Relaxed surfaces of Ti6ON (P-31c)

Miller indices refer to the conventional cell with roughly a = 5.2 Å, c = 9.5 Å. A slab's termination, or an adsorbate's site, needn't be the most stable one. Unless it was free, the lattice is the bulk crystal's, which may come from another functional.

A (0001) slab with Ti6O2 beyond the crystal's formula (N2O4Ti18), relaxed in r2SCAN:
24
Lattice="5.1503 0 0 -2.5752 4.4603 0 0 0 28.9046" pbc="T T F"
O 2.575 1.487 7.644
Ti 3.408 0.047 8.616
Ti 0.912 1.485 8.616
Ti 3.406 2.928 8.616
Ti -0.817 1.472 10.842
Ti 1.708 3.017 10.842
Ti -0.892 4.431 10.842
N 0 0 12.08
O 0 2.974 12.082
Ti 0.816 1.475 13.323
Ti -1.705 3.016 13.323
Ti 0.89 4.429 13.323
Ti 1.686 0.031 15.582
Ti 4.28 1.444 15.582
Ti 1.759 2.985 15.582
N 0 0 16.824
O 2.575 1.487 16.822
Ti 3.467 0.029 18.062
Ti 0.867 1.444 18.062
Ti 3.392 2.988 18.062
Ti -0.83 1.533 20.288
Ti 1.663 2.975 20.288
Ti -0.833 4.413 20.288
O 0 2.974 21.261

A (0001) slab with Ti12O2 beyond the crystal's formula (N4O6Ti36), relaxed in r2SCAN:
46
Lattice="5.1503 0 0 0 8.9206 0 0 0 28.9046" pbc="T T F"
O 0.002 5.948 7.642
Ti 0.856 1.49 8.643
Ti 0.857 4.491 8.574
Ti 3.494 5.947 8.612
Ti 0.855 7.407 8.572
Ti 3.403 0.053 8.667
Ti 3.402 2.927 8.667
Ti 1.706 3.011 10.846
Ti 4.251 4.408 10.831
Ti 1.758 5.933 10.83
Ti 4.275 7.502 10.83
Ti 1.68 8.9 10.845
Ti 4.348 1.474 10.861
N 0.004 0 12.088
O 0.001 2.975 12.092
N 2.572 4.46 12.076
O 2.574 7.436 12.077
Ti 0.817 1.477 13.332
Ti 3.44 3.019 13.327
Ti 0.888 4.432 13.324
Ti 3.395 5.936 13.313
Ti 0.873 7.473 13.321
Ti 3.464 8.887 13.325
Ti 1.686 0.034 15.579
Ti 4.278 1.448 15.584
Ti 1.756 2.984 15.592
Ti 4.262 4.489 15.58
Ti 1.71 5.902 15.577
Ti 4.333 7.444 15.572
N 5.146 0 16.817
O 2.576 1.485 16.828
N 2.578 4.461 16.829
O 5.149 5.945 16.812
Ti 0.803 7.447 18.043
Ti 3.47 0.02 18.06
Ti 0.875 1.419 18.075
Ti 3.392 2.988 18.075
Ti 0.9 4.512 18.074
Ti 3.444 5.909 18.059
Ti 1.749 5.994 20.237
Ti 1.748 8.868 20.238
Ti 4.295 1.514 20.332
Ti 1.656 2.974 20.292
Ti 4.293 4.43 20.331
Ti 4.295 7.431 20.261
O 5.148 2.972 21.262

A (0001) slab with Ti12O2 beyond the crystal's formula (N2O4Ti24), relaxed in r2SCAN:
30
Lattice="5.1503 0 0 -2.5752 4.4603 0 0 0 31.3756" pbc="T T F"
Ti -0.839 1.52 7.449
Ti 1.678 2.973 7.449
Ti -0.839 4.427 7.449
O 0 2.974 8.634
Ti 0.85 1.503 9.806
Ti -1.698 2.973 9.806
Ti 0.848 4.445 9.806
Ti 1.682 0.034 12.097
Ti 4.28 1.44 12.097
Ti 1.763 2.987 12.097
N 0 0 13.32
O 2.575 1.487 13.322
Ti 3.467 0.036 14.554
Ti 0.873 1.44 14.554
Ti 3.386 2.985 14.554
Ti -0.81 1.475 16.822
Ti 1.703 3.021 16.822
Ti -0.892 4.424 16.822
N 0 0 18.056
O 0 2.974 18.054
Ti 0.812 1.474 19.278
Ti -1.705 3.02 19.278
Ti 0.893 4.427 19.278
Ti 1.727 0.016 21.57
Ti 4.273 1.488 21.57
Ti 1.725 2.957 21.57
O 2.575 1.487 22.742
Ti 3.414 0.033 23.926
Ti 0.897 1.487 23.926
Ti 3.414 2.94 23.926
